Relaxed surfaces of Ir3B3Ru2 (P63/mmc)

Miller indices refer to the conventional cell with roughly a = 2.8 Å, c = 26.1 Å. A slab's termination, or an adsorbate's site, needn't be the most stable one. Unless it was free, the lattice is the bulk crystal's, which may come from another functional.

A (0001) slab (6 B, 6 Ir and 4 Ru atoms, net moment 0.2 μB), relaxed in RPBE with the first 8 atoms held:
16
Lattice="2.8574 0 0 -1.4287 2.4746 0 0 0 38.3716" pbc="T T F"
Ir 1.429 0.825 5.955
B 0 0 7.287
Ru 1.429 0.825 8.818
B 0 0 10.245
Ru 1.429 0.825 11.678
B 0 0 13.153
Ir 1.429 0.825 14.53
Ir 0 0 16.801
Ir 0 1.65 19.077
B 0 0 20.453
Ru 0 1.65 21.93
B 0 0 23.364
Ru 0 1.65 24.796
B 0 0 26.273
Ir 0 1.65 27.652
Ir 0 0 29.874

A (0001) slab with N added as an adsorbate (42 B, 42 Ir, 1 N and 28 Ru atoms), relaxed in RPBE with the first 56 atoms held:
113
Lattice="-1.4287 7.4237 0 -7.1434 2.4746 0 0 0 38.3716" pbc="T T F"
Ir -1.429 0.825 5.955
Ir -5.715 3.299 5.955
Ir -2.857 3.299 5.955
Ir -7.143 5.774 5.955
Ir -4.286 5.774 5.955
Ir -1.429 5.774 5.955
Ir -5.715 8.249 5.955
B 0 0 7.287
B -4.286 2.475 7.287
B -1.429 2.475 7.287
B -5.715 4.949 7.287
B -2.857 4.949 7.287
B -7.143 7.424 7.287
B -4.286 7.424 7.287
Ru -1.429 0.825 8.818
Ru -5.715 3.299 8.818
Ru -2.857 3.299 8.818
Ru -7.143 5.774 8.818
Ru -4.286 5.774 8.818
Ru -1.429 5.774 8.818
Ru -5.715 8.249 8.818
B 0 0 10.245
B -4.286 2.475 10.245
B -1.429 2.475 10.245
B -5.715 4.949 10.245
B -2.857 4.949 10.245
B -7.143 7.424 10.245
B -4.286 7.424 10.245
Ru -1.429 0.825 11.678
Ru -5.715 3.299 11.678
Ru -2.857 3.299 11.678
Ru -7.143 5.774 11.678
Ru -4.286 5.774 11.678
Ru -1.429 5.774 11.678
Ru -5.715 8.249 11.678
B 0 0 13.153
B -4.286 2.475 13.153
B -1.429 2.475 13.153
B -5.715 4.949 13.153
B -2.857 4.949 13.153
B -7.143 7.424 13.153
B -4.286 7.424 13.153
Ir -1.429 0.825 14.53
Ir -5.715 3.299 14.53
Ir -2.857 3.299 14.53
Ir -7.143 5.774 14.53
Ir -4.286 5.774 14.53
Ir -1.429 5.774 14.53
Ir -5.715 8.249 14.53
Ir 0 0 16.801
Ir -4.286 2.475 16.801
Ir -1.429 2.475 16.801
Ir -5.715 4.949 16.801
Ir -2.857 4.949 16.801
Ir -7.143 7.424 16.801
Ir -4.286 7.424 16.801
Ir -2.857 1.65 19.071
Ir -7.143 4.124 19.071
Ir -4.286 4.124 19.069
Ir -1.429 4.124 19.069
Ir -5.715 6.599 19.069
Ir -2.857 6.599 19.071
Ir -7.143 9.073 19.069
B 0 0 20.448
B -4.286 2.475 20.447
B -1.429 2.475 20.448
B -5.714 4.949 20.447
B -2.858 4.949 20.447
B -7.143 7.424 20.447
B -4.286 7.424 20.448
Ru -2.858 1.65 21.924
Ru -7.143 4.124 21.924
Ru -4.286 4.124 21.921
Ru -1.429 4.124 21.921
Ru -5.715 6.599 21.921
Ru -2.857 6.599 21.924
Ru -7.144 9.073 21.921
B 0 0 23.358
B -4.286 2.475 23.359
B -1.429 2.475 23.358
B -5.715 4.949 23.359
B -2.857 4.949 23.359
B -7.143 7.424 23.359
B -4.286 7.424 23.358
Ru -2.855 1.649 24.793
Ru -7.145 4.123 24.793
Ru -4.286 4.124 24.785
Ru -1.429 4.123 24.788
Ru -5.713 6.6 24.788
Ru -2.858 6.601 24.793
Ru -7.145 9.074 24.788
B -4.282 2.471 26.269
B -1.424 2.47 26.279
B -5.72 4.947 26.269
B -2.856 4.955 26.269
B -7.143 7.424 26.262
B -4.284 7.43 26.279
B -1.435 7.422 26.279
Ir -4.286 4.124 27.629
Ir -1.428 4.124 27.637
Ir -5.715 6.599 27.637
Ir -7.144 9.073 27.637
Ir -2.852 1.657 27.653
Ir -7.14 4.116 27.653
Ir -2.866 6.6 27.653
Ir -4.404 2.542 29.898
Ir -2.857 4.814 29.898
Ir -5.597 5.017 29.898
Ir -7.143 7.424 29.878
Ir -1.397 2.625 29.984
Ir -4.433 7.376 29.984
Ir -8.458 9.795 29.984
N -1.429 0.825 30.641

A (0001) slab with O added as an adsorbate (42 B, 42 Ir, 1 O and 28 Ru atoms), relaxed in RPBE with the first 56 atoms held:
113
Lattice="-1.4287 7.4237 0 -7.1434 2.4746 0 0 0 38.3716" pbc="T T F"
Ir -1.429 0.825 5.955
Ir -5.715 3.299 5.955
Ir -2.857 3.299 5.955
Ir -7.143 5.774 5.955
Ir -4.286 5.774 5.955
Ir -1.429 5.774 5.955
Ir -5.715 8.249 5.955
B 0 0 7.287
B -4.286 2.475 7.287
B -1.429 2.475 7.287
B -5.715 4.949 7.287
B -2.857 4.949 7.287
B -7.143 7.424 7.287
B -4.286 7.424 7.287
Ru -1.429 0.825 8.818
Ru -5.715 3.299 8.818
Ru -2.857 3.299 8.818
Ru -7.143 5.774 8.818
Ru -4.286 5.774 8.818
Ru -1.429 5.774 8.818
Ru -5.715 8.249 8.818
B 0 0 10.245
B -4.286 2.475 10.245
B -1.429 2.475 10.245
B -5.715 4.949 10.245
B -2.857 4.949 10.245
B -7.143 7.424 10.245
B -4.286 7.424 10.245
Ru -1.429 0.825 11.678
Ru -5.715 3.299 11.678
Ru -2.857 3.299 11.678
Ru -7.143 5.774 11.678
Ru -4.286 5.774 11.678
Ru -1.429 5.774 11.678
Ru -5.715 8.249 11.678
B 0 0 13.153
B -4.286 2.475 13.153
B -1.429 2.475 13.153
B -5.715 4.949 13.153
B -2.857 4.949 13.153
B -7.143 7.424 13.153
B -4.286 7.424 13.153
Ir -1.429 0.825 14.53
Ir -5.715 3.299 14.53
Ir -2.857 3.299 14.53
Ir -7.143 5.774 14.53
Ir -4.286 5.774 14.53
Ir -1.429 5.774 14.53
Ir -5.715 8.249 14.53
Ir 0 0 16.801
Ir -4.286 2.475 16.801
Ir -1.429 2.475 16.801
Ir -5.715 4.949 16.801
Ir -2.857 4.949 16.801
Ir -7.143 7.424 16.801
Ir -4.286 7.424 16.801
Ir -2.857 1.65 19.07
Ir -7.143 4.124 19.07
Ir -4.286 4.125 19.07
Ir -1.429 4.124 19.07
Ir -5.715 6.599 19.07
Ir -2.857 6.599 19.07
Ir -7.143 9.073 19.07
B 0 0 20.448
B -4.286 2.475 20.448
B -1.429 2.474 20.448
B -5.715 4.949 20.448
B -2.857 4.949 20.447
B -7.144 7.424 20.448
B -4.286 7.424 20.448
Ru -2.857 1.65 21.923
Ru -7.143 4.124 21.922
Ru -4.286 4.124 21.922
Ru -1.429 4.124 21.922
Ru -5.715 6.599 21.923
Ru -2.857 6.599 21.922
Ru -7.144 9.073 21.923
B 0 0.001 23.36
B -4.286 2.475 23.358
B -1.428 2.474 23.36
B -5.716 4.949 23.36
B -2.857 4.949 23.359
B -7.144 7.423 23.358
B -4.285 7.423 23.358
Ru -2.859 1.648 24.791
Ru -7.143 4.124 24.788
Ru -4.286 4.124 24.788
Ru -1.429 4.124 24.788
Ru -5.716 6.601 24.791
Ru -2.857 6.599 24.788
Ru -7.141 9.073 24.791
B -4.281 2.472 26.274
B -1.437 2.471 26.273
B -2.857 4.949 26.265
B -5.714 4.958 26.273
B -7.144 7.43 26.274
B -4.291 7.42 26.274
B -8.565 9.893 26.273
Ir -7.143 4.124 27.633
Ir -4.287 4.119 27.637
Ir -1.424 4.126 27.637
Ir -2.861 6.602 27.637
Ir -2.865 1.635 27.654
Ir -5.724 6.613 27.654
Ir -7.127 9.075 27.654
Ir -0.126 0.058 29.89
Ir -1.316 2.554 29.89
Ir -5.702 4.812 29.89
Ir -2.857 4.949 29.872
Ir -4.263 2.593 29.97
Ir -4.195 7.345 29.97
Ir -7.258 7.384 29.97
O -5.715 8.249 30.982
